Relaxed structures from a DFT study of these cases:
- tetrakis(dimethylamido)hafnium adsorbed on a full inhibitor layer of butylphosphonic acid (bound by BuPO3H2 + OH* → PC4H10O3* + H2O; 3.3 per nm²) on amorphous HfO2 with 6.7 OH per nm²
- the reaction [C4H10O3P]H* + Hf(NMe2)4 → [C4H10O3P]Hf(NMe2)3* + HNMe2 (Hf(NMe2)4 = tetrakis(dimethylamido)hafnium) at a full inhibitor layer of butylphosphonic acid (bound by BuPO3H2 + OH* → PC4H10O3* + H2O; 3.3 per nm²) on amorphous HfO2 with 6.7 OH per nm²
- the reaction Hf(NMe2)4 → HfC8H24N4(H)* (in which the surface's O-H bond parts, with what it took from the surface in brackets; Hf(NMe2)4 = tetrakis(dimethylamido)hafnium) at a full inhibitor layer of butylphosphonic acid (bound by BuPO3H2 + OH* → PC4H10O3* + H2O; 3.3 per nm²) on amorphous HfO2 with 6.7 OH per nm²
- the reaction O-H* + Hf(NMe2)4 → O-Hf(NMe2)3* + HNMe2 (Hf(NMe2)4 = tetrakis(dimethylamido)hafnium) at a full inhibitor layer of butylphosphonic acid (bound by BuPO3H2 + OH* → PC4H10O3* + H2O; 3.3 per nm²) on amorphous HfO2 with 6.7 OH per nm²
- tetrakis(dimethylamido)hafnium adsorbed on a full inhibitor layer of butylphosphonic acid (bound by BuPO3H2 + OH* → PC4H10O3* + H2O; 3.3 per nm²), less one molecule per cell, on amorphous HfO2 with 6.7 OH per nm²
- the reaction Hf(NMe2)4 → HfC8H24N4(H)* (in which the surface's O-H bond parts, with what it took from the surface in brackets; Hf(NMe2)4 = tetrakis(dimethylamido)hafnium) at a full inhibitor layer of butylphosphonic acid (bound by BuPO3H2 + OH* → PC4H10O3* + H2O; 3.3 per nm²), less one molecule per cell, on amorphous HfO2 with 6.7 OH per nm²
- the reaction O-H* + Hf(NMe2)4 → O-Hf(NMe2)3* + HNMe2 (Hf(NMe2)4 = tetrakis(dimethylamido)hafnium) at a full inhibitor layer of butylphosphonic acid (bound by BuPO3H2 + OH* → PC4H10O3* + H2O; 3.3 per nm²), less one molecule per cell, on amorphous HfO2 with 6.7 OH per nm²
- the reaction [C4H9O3P]H* + Hf(NMe2)4 → [C4H9O3P]Hf(NMe2)3* + HNMe2 (Hf(NMe2)4 = tetrakis(dimethylamido)hafnium) at a full inhibitor layer of butylphosphonic acid (bound by BuPO3H2 + OH* → PC4H10O3* + H2O; 3.3 per nm²), less one molecule per cell, on amorphous HfO2 with 6.7 OH per nm²

They can include metastable forms and reference structures, such as a clean host or a free molecule. Learned potentials proposed many of the starting structures, and made any amorphous part.

A slab (C24H74Hf29N4O71P4), relaxed in r2SCAN+rVV10 with the first 49 atoms held:
206
Lattice="11.0452 0 0 -0.3012 10.8186 0 0 0 35" pbc="T T F"
H 3.936 6.808 6
O 4.147 7.473 6.655
H 0.503 1.544 7.021
H 2.618 3.776 7.005
O 1.034 0.885 7.479
O 1.971 3.436 7.627
H 6.892 8.544 7.691
O 1.544 9.102 7.87
O 9.528 8.735 8.066
Hf 3.057 7.979 8.209
H 4.377 10.627 8.22
O 2.018 6.307 8.3
O 4.565 9.685 8.311
O 6.901 8.257 8.61
Hf -0.088 9.996 8.559
O 10.165 4.413 8.75
Hf 2.333 1.742 8.914
O 4.261 1.958 8.916
Hf 1.026 4.792 8.981
H 6.879 6.044 8.958
O 9.872 0.572 9.287
O 6.962 5.309 9.578
O 7.571 2.533 9.751
Hf 8.725 8.243 9.782
O 1.72 0.124 9.932
Hf 5.617 9.168 10.042
O 1.548 3.061 10.13
Hf 8.717 4.309 10.109
O 3.958 7.954 10.117
Hf 5.618 2.347 10.356
O 9.403 6.454 10.389
O 10.53 9.066 10.431
O 5.564 0.263 10.567
Hf 8.797 1.012 10.78
O 7.66 9.826 10.836
O 0.983 5.385 10.872
O 5.046 4.194 10.951
O 6.887 7.56 10.973
O 9.74 2.813 11.216
Hf 6.206 5.764 11.69
O 1.466 8.172 11.661
Hf 0.733 10.249 11.7
Hf -0.152 6.857 11.828
Hf 0.517 3.438 11.92
O 7.726 4.499 11.956
O 4.279 2.079 12.061
O 6.846 1.814 12.203
Hf 3.387 7.977 12.179
O 5.192 9.052 12.168
O 9.941 0.153 12.266
O 0.981 1.449 12.308
O 4.204 6.095 12.372
O 10.354 5.022 12.644
O 2.816 10.145 12.573
Hf 5.155 0.304 12.672
Hf 7.394 8.703 12.729
Hf 4.017 4.006 12.76
O 9.406 8.076 12.761
O 2.134 3.762 13.184
O 6.741 6.883 13.399
O 6.686 10.456 13.502
Hf 7.441 3.093 13.652
O 0.438 9.872 13.691
O 0.372 6.874 13.94
Hf 10.818 1.052 13.958
O 5.613 4.072 13.972
O 8.874 1.75 14.226
O -0.003 3.113 14.199
O 3.084 8.034 14.239
O 8.204 4.867 14.496
O 4.401 0.26 14.563
Hf 10.211 5.063 14.678
Hf 10.175 8.547 14.721
Hf 2.252 10.08 14.715
O 7.968 8.748 14.794
O 1.626 1.112 15.024
H 4.743 6.99 14.975
Hf 7.938 0.144 15.139
O 6.577 1.801 15.14
O 3.249 5.091 15.054
Hf 1.86 3.315 15.263
Hf 7.406 6.66 15.315
Hf 1.926 6.809 15.418
O 9.668 10.521 15.408
O 5.317 6.579 15.639
O 3.77 2.719 15.732
O 9.493 6.808 15.706
O 0.879 5.088 15.785
O 0.954 8.617 15.801
Hf 4.948 4.487 16.067
Hf 4.999 1.168 16.317
O 9.588 3.906 16.491
H 10.125 0.828 16.749
O 6.892 5.131 16.681
O 3.22 10.145 16.682
O 6.315 10.558 16.699
H 7.555 4.437 16.813
H 6.32 9.638 17.016
O 0.781 2.814 17.083
O 7.29 7.887 17.202
O 9.675 1.495 17.323
O 5.761 2.866 17.335
P 10.338 2.954 17.399
H 9.464 6.608 17.38
O 2.563 6.931 17.37
H 1.318 0.803 17.798
O 4.081 4.964 17.858
H 0.791 9.9 18.125
H 5.408 2.959 18.228
P 3.021 10.503 18.186
O 4.207 0.932 18.314
O 9.194 6.64 18.344
P 3.42 6.226 18.429
P 7.899 7.511 18.533
C 1.293 10.81 18.477
H 8.046 4.263 18.776
H 8.944 9.615 18.762
H 8.031 2.528 19.02
O 4.471 7.197 18.98
H 3.951 8.492 19.005
C 10.003 3.418 19.093
H 5.948 6.85 19.24
O 3.449 9.41 19.167
H 10.448 4.404 19.262
H 1.709 4.888 19.336
C 8.494 3.459 19.362
O 6.939 6.689 19.434
C 8.417 8.95 19.459
H 6.532 10.018 19.467
H 1.708 2.415 19.74
H 10.502 2.702 19.752
C 2.367 5.654 19.76
H 0.807 7.142 19.792
C 1.207 0.33 19.917
H 0.116 0.445 19.95
H 9.164 8.588 20.173
C 7.291 9.688 20.185
H 8.602 0.765 20.262
H 6.145 4.421 20.428
H 2.946 1.461 20.507
C 1.863 1.6 20.456
H 3.033 5.141 20.464
C 1.564 6.739 20.475
H 1.144 10.303 20.573
H 6.224 2.678 20.73
H 2.221 7.575 20.741
C 8.141 3.688 20.825
H 6.797 8.997 20.878
C 8.109 0.079 20.961
C 6.632 3.649 21.031
H 8.537 4.658 21.147
H 4.953 0.271 21.218
H 7.25 0.616 21.374
H 8.624 2.927 21.45
H 0.292 5.322 21.485
H 4.528 9.354 21.507
H 4.956 6.58 21.601
C 0.895 6.203 21.737
H 9.679 10.075 21.74
C 1.328 1.985 21.828
H 0.254 2.191 21.797
H 10.227 7.528 21.796
H 7.44 6.702 21.915
C 4.284 10.331 21.926
H 3.185 10.422 21.945
H 6.359 3.818 22.074
C 8.758 10.542 22.097
H 1.827 2.874 22.218
H 1.673 5.851 22.426
C 0.025 7.24 22.43
H 1.48 1.174 22.547
H 9.348 0.615 22.657
C 4.876 6.661 22.695
H 0.594 8.147 22.655
H 8.281 9.852 22.802
H 3.917 7.143 22.917
C 7.257 6.809 22.993
H 4.83 5.638 23.103
N 4.853 10.48 23.242
H 5.291 1.776 23.289
N 5.974 7.423 23.255
H 7.329 5.8 23.434
H 10.66 6.861 23.368
H 8.064 7.415 23.413
C 4.842 0.94 23.845
H 3.757 1.118 23.89
H 2.624 8.946 24.224
Hf 5.599 9.03 24.443
H 5.222 0.991 24.874
H 7.813 0.773 25.027
C 2.687 8.562 25.248
H 2.244 7.553 25.253
H 9.031 10.72 25.264
N 7.278 9.558 25.458
C 7.99 10.803 25.611
N 4.059 8.56 25.709
H 8.931 8.287 25.85
H 2.046 9.201 25.876
H 7.344 7.534 26.042
C 7.899 8.471 26.188
H 8.324 0.31 26.662
C 4.158 8.12 27.081
H 3.779 7.095 27.214
H 7.935 8.663 27.271
H 5.197 8.136 27.42
H 3.581 8.767 27.76

A slab (C24H74Hf29N4O71P4), relaxed in r2SCAN+rVV10 with the first 49 atoms held:
206
Lattice="11.0452 0 0 -0.3012 10.8186 0 0 0 35" pbc="T T F"
H 3.936 6.808 6
O 4.147 7.473 6.655
H 0.503 1.544 7.021
H 2.618 3.776 7.005
O 1.034 0.885 7.479
O 1.971 3.436 7.627
H 6.892 8.544 7.691
O 1.544 9.102 7.87
O 9.528 8.735 8.066
Hf 3.057 7.979 8.209
H 4.377 10.627 8.22
O 2.018 6.307 8.3
O 4.565 9.685 8.312
O 6.901 8.257 8.61
Hf -0.088 9.996 8.559
O 10.165 4.413 8.75
Hf 2.333 1.742 8.914
O 4.261 1.958 8.916
Hf 1.026 4.792 8.981
H 6.879 6.044 8.958
O 9.872 0.572 9.287
O 6.962 5.309 9.578
O 7.571 2.533 9.751
Hf 8.725 8.243 9.782
O 1.72 0.124 9.932
Hf 5.617 9.168 10.042
O 1.548 3.061 10.13
Hf 8.717 4.309 10.109
O 3.958 7.954 10.117
Hf 5.618 2.347 10.356
O 9.403 6.454 10.389
O 10.53 9.066 10.431
O 5.564 0.263 10.567
Hf 8.797 1.012 10.78
O 7.66 9.826 10.836
O 0.983 5.385 10.872
O 5.046 4.194 10.951
O 6.887 7.56 10.973
O 9.74 2.813 11.216
Hf 6.206 5.764 11.69
O 1.466 8.172 11.661
Hf 0.733 10.249 11.7
Hf -0.152 6.857 11.828
Hf 0.517 3.438 11.92
O 7.726 4.499 11.956
O 4.279 2.079 12.061
O 6.846 1.814 12.203
Hf 3.387 7.977 12.179
O 5.192 9.052 12.168
O 9.94 0.153 12.268
O 0.979 1.449 12.307
O 4.204 6.095 12.368
O 10.357 5.022 12.649
O 2.814 10.146 12.572
Hf 5.156 0.305 12.67
Hf 7.395 8.701 12.73
Hf 4.018 4.009 12.765
O 9.406 8.077 12.763
O 2.134 3.757 13.179
O 6.745 6.879 13.401
O 6.69 10.455 13.498
Hf 7.446 3.095 13.65
O 0.437 9.871 13.691
O 0.37 6.873 13.938
Hf 10.82 1.051 13.958
O 5.619 4.073 13.973
O 8.877 1.751 14.226
O 0 3.113 14.203
O 3.091 8.038 14.234
O 8.211 4.864 14.502
O 4.402 0.257 14.561
Hf 10.215 5.061 14.687
Hf 10.175 8.547 14.726
Hf 2.252 10.08 14.715
O 7.966 8.746 14.8
O 1.632 1.109 15.02
O 3.256 5.091 15.03
H 4.745 6.998 14.986
Hf 7.942 0.142 15.134
O 6.584 1.802 15.139
Hf 1.865 3.312 15.258
Hf 7.412 6.658 15.319
Hf 1.931 6.809 15.397
O 9.669 10.522 15.411
O 5.32 6.579 15.644
O 3.777 2.72 15.716
O 9.495 6.807 15.713
O 0.889 5.088 15.791
O 0.955 8.616 15.795
Hf 4.947 4.491 16.064
Hf 5.005 1.171 16.305
O 9.597 3.894 16.509
O 6.891 5.126 16.678
O 3.23 10.129 16.686
O 6.31 10.549 16.682
H 10.123 0.822 16.771
H 7.554 4.435 16.823
H 6.31 9.628 16.994
O 0.796 2.799 17.07
O 7.283 7.872 17.221
O 5.758 2.874 17.333
O 2.605 6.978 17.321
O 9.691 1.488 17.359
P 10.359 2.944 17.41
H 9.452 6.615 17.441
O 4.026 4.945 17.843
H 1.357 0.812 17.862
H 0.811 9.904 18.143
H 5.382 2.949 18.217
P 3.058 10.495 18.188
O 4.222 0.94 18.296
P 3.375 6.216 18.408
O 9.172 6.643 18.397
C 1.333 10.795 18.513
P 7.827 7.445 18.565
H 7.992 3.811 18.799
O 4.42 7.14 19.037
H 3.952 8.478 19.03
C 10.098 3.437 19.107
H 1.4 5.16 19.101
H 8.926 9.485 19.097
H 10.419 4.481 19.17
H 5.879 6.733 19.225
O 3.543 9.434 19.183
H 6.564 10.177 19.176
O 6.871 6.531 19.376
C 8.631 3.325 19.541
H 8.34 2.271 19.559
C 2.183 5.701 19.641
C 8.203 8.843 19.613
H 10.758 2.843 19.746
H 1.184 7.609 19.738
H 1.986 2.313 19.913
C 1.285 0.28 19.972
H 0.212 0.506 20.024
C 6.963 9.637 20.039
H 2.674 4.981 20.302
C 1.613 6.876 20.432
H 6.179 8.949 20.371
H 8.712 8.415 20.484
H 3.144 1.189 20.572
C 2.079 1.439 20.569
H 1.137 10.2 20.578
H 8.527 5.049 20.814
H 8.439 0.408 20.889
C 8.359 3.971 20.897
H 10.754 6.001 20.917
H 2.43 7.389 20.953
H 7.293 3.857 21.12
H 6.723 0.513 21.233
H 4.958 5.603 21.244
C 7.259 10.63 21.162
C 0.551 6.463 21.443
H 10.727 8.442 21.612
H 4.263 8.966 21.835
H 10.248 3.649 21.918
H 2.688 9.753 21.943
C 1.635 1.78 21.983
H 0.567 2.002 22.023
C 9.191 3.409 22.04
H 9.099 2.321 22.106
H 0.962 5.696 22.112
H 7.089 6.621 22.142
C 4.727 5.337 22.284
C 0.065 7.65 22.263
H 2.173 2.648 22.372
H 3.636 5.313 22.389
H 5.098 4.313 22.456
H 8.331 9.284 22.506
C 3.634 9.587 22.475
C 7.48 9.97 22.517
H 4.119 10.572 22.583
H 1.82 0.945 22.662
H 0.888 8.074 22.846
H 6.598 9.395 22.814
H 8.878 3.826 23
H 10.314 7.368 22.956
C 6.747 6.314 23.141
N 5.302 6.282 23.221
H 7.181 5.322 23.34
H 7.673 10.713 23.293
N 3.43 8.951 23.754
H 7.154 7.013 23.875
H 1.595 9.892 24.277
Hf 4.105 7.222 24.564
H 2.371 3.888 24.667
H 0.556 5.593 24.672
C 2.619 9.747 24.653
H 3.054 10.745 24.822
H 4.007 4.388 25.115
N 2.595 5.951 25.108
H 0.942 7.24 25.187
C 2.945 4.561 25.324
C 1.191 6.189 25.346
H 5.729 9.662 25.472
H 2.537 9.263 25.637
N 5.281 7.727 26.15
H 7.053 8.871 26.344
C 5.959 8.996 26.307
H 2.755 4.244 26.361
H 0.902 5.926 26.376
H 5.02 5.886 27.131
H 5.662 9.504 27.238
C 5.543 6.838 27.262
H 6.616 6.618 27.362
H 5.208 7.268 28.219

A slab (C24H74Hf29N4O71P4), relaxed in r2SCAN+rVV10 with the first 49 atoms held:
206
Lattice="11.0452 0 0 -0.3012 10.8186 0 0 0 35" pbc="T T F"
H 3.936 6.808 6
O 4.147 7.473 6.655
H 0.503 1.544 7.021
H 2.618 3.776 7.005
O 1.034 0.885 7.479
O 1.971 3.436 7.627
H 6.892 8.544 7.691
O 1.544 9.102 7.87
O 9.528 8.735 8.066
Hf 3.057 7.979 8.209
H 4.377 10.627 8.22
O 2.018 6.307 8.3
O 4.565 9.685 8.311
O 6.901 8.257 8.61
Hf -0.088 9.996 8.559
O 10.165 4.413 8.75
Hf 2.333 1.742 8.914
O 4.261 1.958 8.916
Hf 1.026 4.792 8.981
H 6.879 6.044 8.958
O 9.872 0.572 9.287
O 6.962 5.309 9.578
O 7.571 2.533 9.751
Hf 8.725 8.243 9.782
O 1.72 0.124 9.932
Hf 5.617 9.168 10.042
O 1.548 3.061 10.13
Hf 8.717 4.309 10.109
O 3.958 7.954 10.117
Hf 5.618 2.347 10.356
O 9.403 6.454 10.389
O 10.53 9.066 10.431
O 5.564 0.263 10.567
Hf 8.797 1.012 10.78
O 7.66 9.826 10.836
O 0.983 5.385 10.872
O 5.046 4.194 10.951
O 6.887 7.56 10.973
O 9.74 2.813 11.216
Hf 6.206 5.764 11.69
O 1.466 8.172 11.661
Hf 0.733 10.249 11.7
Hf -0.152 6.857 11.828
Hf 0.517 3.438 11.92
O 7.726 4.499 11.956
O 4.279 2.079 12.061
O 6.846 1.814 12.203
Hf 3.387 7.977 12.179
O 5.192 9.052 12.168
O 9.942 0.153 12.265
O 0.981 1.45 12.307
O 4.203 6.094 12.369
O 10.354 5.022 12.644
O 2.816 10.145 12.573
Hf 5.156 0.304 12.672
Hf 7.394 8.703 12.73
Hf 4.017 4.006 12.761
O 9.406 8.077 12.761
O 2.133 3.762 13.184
O 6.742 6.882 13.399
O 6.687 10.455 13.503
Hf 7.441 3.093 13.652
O 0.438 9.872 13.691
O 0.373 6.874 13.938
Hf 10.818 1.052 13.957
O 5.613 4.071 13.973
O 8.873 1.749 14.225
O -0.003 3.112 14.2
O 3.086 8.035 14.239
O 8.204 4.866 14.496
O 4.4 0.263 14.562
Hf 10.211 5.062 14.678
Hf 10.175 8.546 14.721
Hf 2.252 10.081 14.715
O 7.967 8.746 14.796
O 1.626 1.111 15.024
H 4.744 6.996 14.978
Hf 7.939 0.144 15.14
O 6.579 1.801 15.142
O 3.25 5.093 15.05
Hf 1.859 3.315 15.263
Hf 7.408 6.659 15.316
Hf 1.927 6.809 15.414
O 9.668 10.519 15.405
O 5.317 6.582 15.64
O 3.77 2.72 15.727
O 9.495 6.806 15.703
O 0.88 5.088 15.786
O 0.955 8.618 15.799
Hf 4.946 4.49 16.066
Hf 4.999 1.17 16.315
O 9.588 3.906 16.492
H 10.126 0.823 16.743
O 6.89 5.13 16.68
O 3.226 10.144 16.683
O 6.315 10.56 16.701
H 7.55 4.433 16.818
H 6.318 9.642 17.022
O 0.779 2.809 17.081
O 7.303 7.879 17.21
O 9.671 1.491 17.312
O 5.758 2.87 17.334
P 10.336 2.949 17.397
H 9.473 6.592 17.387
O 2.564 6.942 17.364
H 1.32 0.784 17.79
O 4.065 4.962 17.855
H 0.803 9.882 18.128
H 5.402 2.959 18.226
P 3.03 10.504 18.186
O 4.202 0.942 18.311
O 9.203 6.622 18.35
P 3.42 6.234 18.423
P 7.903 7.485 18.541
C 1.298 10.797 18.476
H 8.038 4.249 18.784
H 8.946 9.585 18.823
H 8.025 2.511 18.999
O 4.482 7.199 18.962
H 3.967 8.495 18.998
C 9.996 3.401 19.093
H 5.953 6.821 19.228
O 3.478 9.419 19.169
H 10.439 4.385 19.273
H 1.647 4.981 19.347
C 8.486 3.436 19.358
O 6.94 6.645 19.424
C 8.403 8.91 19.496
H 6.497 9.943 19.476
H 1.707 2.411 19.726
H 10.493 2.679 19.747
C 2.365 5.695 19.767
H 0.949 7.32 19.846
C 1.203 0.327 19.911
H 0.112 0.443 19.935
H 9.13 8.535 20.225
C 7.256 9.635 20.204
H 8.503 0.743 20.258
C 1.855 1.599 20.447
H 6.134 4.387 20.449
H 3.013 5.127 20.447
H 2.938 1.459 20.507
C 1.661 6.823 20.516
H 1.133 10.303 20.574
H 6.211 2.635 20.699
C 8.129 3.64 20.824
H 2.394 7.584 20.807
H 6.77 8.941 20.899
C 8.045 0.045 20.969
C 6.62 3.597 21.028
H 8.524 4.605 21.163
H 4.873 0.275 21.342
H 7.175 0.556 21.391
H 8.613 2.87 21.437
H 0.189 5.573 21.477
H 5.121 6.654 21.547
H 4.432 9.351 21.567
H 9.661 10.127 21.712
C 1.312 1.991 21.814
H 0.241 2.209 21.773
C 0.938 6.322 21.762
H 10.558 7.946 21.94
H 7.629 6.735 21.99
C 4.168 10.314 22.006
H 3.071 10.404 21.978
H 6.348 3.734 22.076
C 8.725 10.544 22.089
H 1.816 2.877 22.207
H 1.659 5.802 22.405
H 1.448 1.181 22.535
C 0.276 7.448 22.543
C 5.009 6.675 22.641
H 9.282 0.625 22.652
H 1.01 8.205 22.836
H 8.295 9.824 22.794
H 4.045 7.152 22.864
H 4.942 5.633 22.991
C 7.381 6.777 23.061
N 6.094 7.393 23.287
H 5.127 1.714 23.421
H 7.408 5.74 23.435
H 10.837 7.082 23.45
N 4.679 10.421 23.353
H 8.164 7.341 23.572
C 4.671 0.874 23.97
H 3.587 1.06 24.012
Hf 5.53 8.951 24.455
H 7.636 0.748 24.719
H 5.051 0.913 24.999
H 9.165 0.04 25.254
C 8.089 0.102 25.476
N 7.167 9.617 25.469
N 4.113 8.183 25.721
H 2.838 9.851 25.707
H 2.001 8.296 25.831
H 5.098 6.335 25.905
H 3.334 6.235 26.008
C 2.902 8.85 26.143
C 4.208 6.851 26.279
H 8.814 8.564 26.283
H 7.987 0.599 26.454
H 7.249 7.76 26.457
C 7.743 8.739 26.467
H 2.851 8.958 27.238
H 4.264 6.864 27.379
H 7.644 9.144 27.486

A slab (C16H50Hf28O71P4), relaxed in r2SCAN+rVV10 with the first 49 atoms held:
169
Lattice="11.0452 0 0 -0.3012 10.8186 0 0 0 32.5" pbc="T T F"
H 3.936 6.808 6
O 4.147 7.473 6.655
H 0.503 1.544 7.021
H 2.618 3.776 7.005
O 1.034 0.885 7.479
O 1.971 3.436 7.627
H 6.892 8.544 7.691
O 1.544 9.102 7.869
O 9.528 8.735 8.066
Hf 3.057 7.979 8.209
H 4.377 10.627 8.22
O 2.018 6.307 8.3
O 4.565 9.685 8.312
O 6.901 8.257 8.61
Hf -0.088 9.996 8.559
O 10.165 4.413 8.75
Hf 2.333 1.742 8.914
O 4.261 1.958 8.916
Hf 1.026 4.792 8.981
H 6.879 6.044 8.958
O 9.872 0.572 9.287
O 6.962 5.309 9.578
O 7.571 2.533 9.751
Hf 8.725 8.243 9.782
O 1.72 0.124 9.932
Hf 5.617 9.168 10.042
O 1.548 3.061 10.13
Hf 8.717 4.309 10.109
O 3.958 7.954 10.117
Hf 5.618 2.347 10.356
O 9.403 6.454 10.389
O 10.53 9.066 10.431
O 5.564 0.263 10.567
Hf 8.797 1.012 10.78
O 7.66 9.826 10.836
O 0.983 5.385 10.872
O 5.046 4.194 10.951
O 6.887 7.56 10.973
O 9.74 2.813 11.216
Hf 6.206 5.764 11.69
O 1.466 8.172 11.661
Hf 0.733 10.249 11.7
Hf -0.152 6.857 11.828
Hf 0.517 3.438 11.92
O 7.726 4.499 11.956
O 4.279 2.079 12.061
O 6.846 1.814 12.203
Hf 3.387 7.977 12.179
O 5.192 9.052 12.168
O 9.942 0.153 12.267
O 0.982 1.45 12.309
O 4.203 6.096 12.369
O 10.355 5.022 12.647
O 2.816 10.144 12.573
Hf 5.152 0.303 12.671
Hf 7.396 8.705 12.727
Hf 4.017 4.006 12.759
O 9.407 8.077 12.759
O 2.134 3.766 13.183
O 6.744 6.885 13.397
O 6.685 10.457 13.498
Hf 7.443 3.095 13.649
O 0.439 9.872 13.693
O 0.369 6.875 13.943
Hf 10.822 1.053 13.961
O 5.617 4.079 13.965
O 8.876 1.753 14.225
O 0 3.113 14.201
O 3.082 8.034 14.239
O 8.204 4.869 14.498
O 4.398 0.259 14.564
Hf 10.21 5.065 14.682
Hf 10.176 8.55 14.721
Hf 2.252 10.077 14.721
O 7.971 8.753 14.791
O 1.63 1.109 15.028
H 4.741 6.986 14.958
Hf 7.937 0.148 15.134
O 6.577 1.805 15.134
O 3.246 5.096 15.055
Hf 1.86 3.318 15.264
Hf 7.404 6.664 15.313
Hf 1.927 6.809 15.42
O 9.667 10.525 15.413
O 5.314 6.579 15.626
O 3.776 2.726 15.712
O 9.49 6.813 15.711
O 0.878 5.089 15.792
O 0.953 8.618 15.804
Hf 4.951 4.494 16.061
Hf 4.994 1.174 16.31
O 9.593 3.896 16.486
O 6.893 5.14 16.684
O 3.244 10.124 16.693
O 6.307 10.562 16.688
H 10.117 0.828 16.758
H 7.552 4.441 16.812
H 6.298 9.635 16.986
O 0.788 2.804 17.081
O 7.25 7.896 17.186
O 9.68 1.494 17.345
O 5.764 2.87 17.327
P 10.346 2.952 17.4
H 9.447 6.652 17.387
O 2.568 6.94 17.369
H 1.303 0.722 17.828
O 4.092 4.972 17.851
H 0.841 9.805 18.114
H 5.407 2.965 18.218
P 3.049 10.498 18.194
O 4.166 0.975 18.292
O 9.171 6.7 18.35
P 3.406 6.216 18.433
P 7.879 7.58 18.522
C 1.307 10.725 18.49
H 8.979 9.666 18.651
H 8.071 4.296 18.762
O 4.43 7.181 19.035
H 3.963 8.49 19.048
H 8.043 2.572 19.077
C 10.024 3.448 19.087
H 10.475 4.436 19.222
O 3.575 9.467 19.197
H 6.646 10.3 19.239
H 1.752 4.769 19.262
H 5.944 6.908 19.286
C 8.52 3.512 19.375
C 8.412 9.061 19.37
O 6.939 6.8 19.48
H 0.627 6.926 19.599
C 2.316 5.593 19.71
H 1.76 2.271 19.823
H 10.532 2.75 19.759
C 1.204 0.197 19.936
H 0.114 0.323 19.957
C 7.291 9.878 20.014
H 9.127 8.722 20.125
H 8.782 0.83 20.279
C 1.377 6.621 20.337
H 6.203 4.556 20.44
C 1.864 1.439 20.528
H 2.97 5.15 20.47
H 2.941 1.272 20.626
H 1.936 7.524 20.608
H 6.664 9.218 20.623
H 1.125 10.146 20.564
H 6.255 2.83 20.816
C 8.192 3.807 20.832
C 8.135 0.188 20.888
C 6.686 3.803 21.067
H 8.607 4.785 21.103
H 7.295 0.813 21.203
H 0.229 5.097 21.339
H 9.855 7.128 21.424
H 8.677 3.068 21.481
C 0.686 6.063 21.579
H 0.204 2.021 21.806
C 1.275 1.813 21.881
H 9.51 9.996 21.859
H 6.438 4.021 22.107
C 10.672 7.001 22.138
C 8.592 10.528 22.12
H 1.757 2.7 22.298
H 1.444 5.856 22.343
H 0.047 7.989 22.349
H 1.396 0.998 22.6
H 7.976 9.852 22.719
H 9.18 0.549 22.755
H 10.241 6.619 23.065
